Relaxed structures: Fm-3m SrO(100) on P41212 SiO2(100)

8 cells of SrO(100) on 3 of SiO2(100), with [001] along [010]; the film is strained by −0.1% and −3.8% in the plane and +1.3% along its normal. The learned potential PET-MAD placed the film on the substrate, for up to three pairs of terminations. DFT then relaxed up to 6 Å on each side of the interface, with the rest of the substrate held and the rest of the film rigid, and the same atoms of each slab alone.

The interface (152 O, 48 Si and 56 Sr atoms), relaxed in r2SCAN+rVV10:
256
Lattice="4.9536 0 0 0 20.5657 0 0 0 50.4" pbc="T T F"
O 1.137 3.572 7.042
O 1.137 10.427 7.042
O 1.137 17.282 7.042
O 0.629 6.293 7.521
O 0.629 13.148 7.521
O 0.629 20.004 7.521
O 3.039 5.474 7.601
O 3.039 12.329 7.601
O 3.039 19.185 7.601
Si 1.492 4.84 7.804
Si 4.087 6.593 7.846
Si 1.492 11.696 7.804
Si 4.087 13.448 7.846
Si 1.492 18.551 7.804
Si 4.087 20.304 7.846
O 3.666 1.179 8.312
O 3.666 8.034 8.312
O 3.666 14.889 8.312
O 1.343 4.765 9.461
O 1.343 11.62 9.461
O 1.343 18.475 9.461
Si 3.437 1.758 9.837
Si 3.437 8.613 9.837
Si 3.437 15.468 9.837
O 1.906 2.177 10.034
O 1.906 9.032 10.034
O 1.906 15.887 10.034
O 4.392 3.012 10.121
O 4.392 9.867 10.121
O 4.392 16.722 10.121
Si 0.978 3.47 10.343
Si 0.978 10.325 10.343
Si 0.978 17.18 10.343
O 3.796 0.462 10.746
O 3.796 7.317 10.746
O 3.796 14.172 10.746
O 1.174 3.877 11.893
O 1.174 10.733 11.893
O 1.174 17.588 11.893
Si 3.989 0 12.288
Si 3.989 6.855 12.288
Si 3.989 13.71 12.288
O 0.569 6.405 12.499
O 0.569 13.261 12.499
O 0.569 20.116 12.499
O 3.046 5.591 12.627
O 3.046 12.447 12.627
O 3.046 19.302 12.627
Si 1.513 5.141 12.837
Si 1.513 11.997 12.837
Si 1.513 18.852 12.837
O 3.651 1.264 13.232
O 3.651 8.119 13.232
O 3.651 14.974 13.232
O 1.302 4.691 14.37
O 1.302 11.547 14.37
O 1.302 18.402 14.37
Si 3.441 1.714 14.765
Si 3.441 8.569 14.765
Si 3.441 15.424 14.765
O 1.908 2.164 14.975
O 1.908 9.019 14.975
O 1.908 15.874 14.975
O 4.385 2.978 15.104
O 4.385 9.833 15.104
O 4.385 16.688 15.104
Si 0.964 3.428 15.313
Si 0.964 10.283 15.313
Si 0.964 17.138 15.313
O 3.779 0.45 15.709
O 3.779 7.305 15.709
O 3.779 14.16 15.709
O 1.174 3.877 16.847
O 1.174 10.733 16.847
O 1.174 17.588 16.847
Si 3.989 0 17.242
Si 3.989 6.855 17.242
Si 3.989 13.71 17.242
O 0.569 6.405 17.452
O 0.569 13.261 17.452
O 0.569 20.116 17.452
O 3.046 5.591 17.58
O 3.046 12.447 17.58
O 3.046 19.302 17.58
Si 1.513 5.141 17.79
Si 1.513 11.997 17.79
Si 1.513 18.852 17.79
O 3.651 1.264 18.186
O 3.651 8.119 18.186
O 3.651 14.974 18.186
O 1.302 4.691 19.324
O 1.302 11.547 19.324
O 1.302 18.402 19.324
Si 3.441 1.714 19.719
Si 3.441 8.569 19.719
Si 3.441 15.424 19.719
O 1.908 2.164 19.929
O 1.908 9.019 19.929
O 1.908 15.874 19.929
O 4.385 2.978 20.057
O 4.385 9.833 20.057
O 4.385 16.688 20.057
Si 0.964 3.428 20.267
Si 0.964 10.283 20.267
Si 0.964 17.138 20.267
O 3.868 7.215 20.482
O 3.839 14.145 20.634
O 3.676 0.432 20.674
O 1.307 3.855 21.793
O 1.019 10.736 21.824
O 1.202 17.623 21.8
Si 4.303 6.807 21.965
O 0.91 6.418 22.112
Si 3.784 13.714 22.193
Si 3.864 0.1 22.252
O 3.379 5.537 22.37
O 2.847 12.42 22.389
O 0.402 20.095 22.403
Si 1.82 5.164 22.568
O 0.317 13.228 22.664
O 4.108 8.167 22.813
Si 1.355 11.99 22.783
Si 1.358 18.879 22.823
O 2.851 19.506 22.771
O 3.748 1.528 23.024
O 3.104 14.96 22.959
O 1.63 4.911 24.162
O 2.156 8.852 24.342
O 1.398 11.458 24.344
O 0.948 18.358 24.315
Si 3.722 8.336 24.366
Si 2.871 15.362 24.529
Si 3.859 1.836 24.628
O 3.738 16.755 24.665
O 4.794 3.179 24.928
O 1.319 15.838 24.889
O 2.353 2.401 25.047
O 4.669 9.532 25.017
Si 1.29 10.013 25.083
Si 0.297 17.107 25.13
Si 1.366 3.667 25.188
O 3.848 7.011 25.206
O 4.233 0.558 25.435
O 3.36 14.184 25.456
Sr 1.373 6.839 26.057
O 1.76 10.046 26.619
O 1.604 4.323 26.658
O 0.117 17.421 26.729
Sr 2.202 12.598 26.948
Sr 4.67 20.026 27.409
Sr 2.12 1.698 27.638
Sr 4.639 14.665 27.574
Sr 2.373 17.35 27.645
Sr 4.299 4.539 27.679
Sr 4.387 9.635 27.666
O 4.534 12.2 27.724
O 4.887 7.072 27.847
O 2.12 14.926 27.939
O 2.196 19.829 27.878
O 4.55 2.092 27.952
O 4.546 9.661 30.138
O 4.522 4.528 30.186
Sr 4.612 7.094 30.216
Sr 4.591 12.223 30.204
O 2.185 17.368 30.213
Sr 4.586 1.928 30.317
O 2.107 2.01 30.289
Sr 2.135 14.712 30.307
O 4.609 14.856 30.276
Sr 2.149 19.927 30.305
Sr 2.078 9.626 30.448
O 2.113 12.125 30.449
O 4.627 19.856 30.352
Sr 2.059 4.583 30.451
Sr 4.655 17.35 30.459
O 2.14 7.078 30.55
Sr 2.119 1.939 32.94
O 4.596 1.939 32.94
O 2.119 4.51 32.94
Sr 4.596 4.51 32.94
Sr 2.119 7.08 32.94
O 4.596 7.08 32.94
O 2.119 9.651 32.94
Sr 4.596 9.651 32.94
Sr 2.119 12.222 32.94
O 4.596 12.222 32.94
O 2.119 14.793 32.94
Sr 4.596 14.793 32.94
Sr 2.119 17.363 32.94
O 4.596 17.363 32.94
O 2.119 19.934 32.94
Sr 4.596 19.934 32.94
O 2.119 1.939 35.548
Sr 4.596 1.939 35.548
Sr 2.119 4.51 35.548
O 4.596 4.51 35.548
O 2.119 7.08 35.548
Sr 4.596 7.08 35.548
Sr 2.119 9.651 35.548
O 4.596 9.651 35.548
O 2.119 12.222 35.548
Sr 4.596 12.222 35.548
Sr 2.119 14.793 35.548
O 4.596 14.793 35.548
O 2.119 17.363 35.548
Sr 4.596 17.363 35.548
Sr 2.119 19.934 35.548
O 4.596 19.934 35.548
Sr 2.119 1.939 38.156
O 4.596 1.939 38.156
O 2.119 4.51 38.156
Sr 4.596 4.51 38.156
Sr 2.119 7.08 38.156
O 4.596 7.08 38.156
O 2.119 9.651 38.156
Sr 4.596 9.651 38.156
Sr 2.119 12.222 38.156
O 4.596 12.222 38.156
O 2.119 14.793 38.156
Sr 4.596 14.793 38.156
Sr 2.119 17.363 38.156
O 4.596 17.363 38.156
O 2.119 19.934 38.156
Sr 4.596 19.934 38.156
O 2.118 1.937 40.759
Sr 4.595 1.94 40.764
Sr 2.118 4.511 40.764
O 4.595 4.508 40.759
O 2.118 7.079 40.759
Sr 4.595 7.081 40.764
O 4.595 9.649 40.759
Sr 2.118 9.652 40.764
O 2.118 12.22 40.759
Sr 4.595 12.223 40.764
Sr 2.118 14.793 40.764
O 4.595 14.791 40.759
O 2.118 17.362 40.759
Sr 4.595 17.364 40.764
Sr 2.118 19.935 40.764
O 4.595 19.932 40.759
O 4.595 1.931 43.267
O 2.118 4.502 43.267
O 4.595 7.073 43.267
O 2.118 9.643 43.267
O 4.595 12.214 43.267
O 2.118 14.785 43.267
O 4.595 17.356 43.267
O 2.118 19.926 43.267
Sr 2.118 1.937 43.35
Sr 4.595 4.507 43.35
Sr 2.118 7.078 43.35
Sr 4.595 9.649 43.35
Sr 2.118 12.219 43.35
Sr 4.595 14.79 43.35
Sr 2.118 17.361 43.35
Sr 4.595 19.931 43.35

The strained slab of Fm-3m SrO(100) alone (56 O and 56 Sr atoms), relaxed in r2SCAN+rVV10:
112
Lattice="4.9536 0 0 0 20.5657 0 0 0 28.8" pbc="T T F"
Sr 2.126 1.934 6.618
Sr 4.603 4.504 6.618
Sr 2.126 7.075 6.618
Sr 4.603 9.646 6.618
Sr 2.126 12.217 6.618
Sr 4.603 14.787 6.618
Sr 2.126 17.358 6.618
Sr 4.603 19.929 6.618
O 4.603 1.932 6.683
O 2.126 4.503 6.683
O 4.603 7.073 6.683
O 2.126 9.644 6.683
O 4.603 12.215 6.683
O 2.126 14.786 6.683
O 4.603 17.356 6.683
O 2.126 19.927 6.683
O 2.126 1.934 9.168
Sr 4.603 1.935 9.196
Sr 2.126 4.505 9.196
O 4.603 4.505 9.168
O 2.126 7.075 9.168
Sr 4.603 7.076 9.196
Sr 2.126 9.647 9.196
O 4.603 9.646 9.168
O 2.126 12.217 9.168
Sr 4.603 12.217 9.196
Sr 2.126 14.788 9.196
O 4.603 14.788 9.168
O 2.126 17.358 9.168
Sr 4.603 17.359 9.196
Sr 2.126 19.93 9.196
O 4.603 19.929 9.168
Sr 2.127 1.935 11.792
O 4.604 1.935 11.792
O 2.127 4.506 11.792
Sr 4.604 4.506 11.792
Sr 2.127 7.077 11.792
O 4.604 7.077 11.792
O 2.127 9.648 11.792
Sr 4.604 9.648 11.792
Sr 2.127 12.218 11.792
O 4.604 12.218 11.792
O 2.127 14.789 11.792
Sr 4.604 14.789 11.792
Sr 2.127 17.36 11.792
O 4.604 17.36 11.792
O 2.127 19.93 11.792
Sr 4.604 19.93 11.792
O 2.127 1.935 14.4
Sr 4.604 1.935 14.4
Sr 2.127 4.506 14.4
O 4.604 4.506 14.4
O 2.127 7.077 14.4
Sr 4.604 7.077 14.4
Sr 2.127 9.648 14.4
O 4.604 9.648 14.4
O 2.127 12.218 14.4
Sr 4.604 12.218 14.4
Sr 2.127 14.789 14.4
O 4.604 14.789 14.4
O 2.127 17.36 14.4
Sr 4.604 17.36 14.4
Sr 2.127 19.93 14.4
O 4.604 19.93 14.4
Sr 2.127 1.935 17.008
O 4.604 1.935 17.008
O 2.127 4.506 17.008
Sr 4.604 4.506 17.008
Sr 2.127 7.077 17.008
O 4.604 7.077 17.008
O 2.127 9.648 17.008
Sr 4.604 9.648 17.008
Sr 2.127 12.218 17.008
O 4.604 12.218 17.008
O 2.127 14.789 17.008
Sr 4.604 14.789 17.008
Sr 2.127 17.36 17.008
O 4.604 17.36 17.008
O 2.127 19.93 17.008
Sr 4.604 19.93 17.008
O 2.126 1.934 19.61
Sr 4.603 1.936 19.615
Sr 2.126 4.507 19.615
O 4.603 4.504 19.61
O 2.126 7.075 19.61
Sr 4.603 7.078 19.615
Sr 2.126 9.648 19.615
O 4.603 9.646 19.61
O 2.126 12.217 19.61
Sr 4.603 12.219 19.615
Sr 2.126 14.79 19.615
O 4.603 14.787 19.61
O 2.126 17.358 19.61
Sr 4.603 17.36 19.615
Sr 2.126 19.931 19.615
O 4.603 19.929 19.61
O 4.602 1.928 22.119
O 2.125 4.498 22.119
O 4.602 7.069 22.119
O 2.125 9.64 22.119
O 4.602 12.211 22.119
O 2.125 14.781 22.119
O 4.602 17.352 22.119
O 2.125 19.923 22.119
Sr 2.126 1.933 22.202
Sr 4.603 4.504 22.202
Sr 2.126 7.074 22.202
Sr 4.603 9.645 22.202
Sr 2.126 12.216 22.202
Sr 4.603 14.787 22.202
Sr 2.126 17.357 22.202
Sr 4.603 19.928 22.202
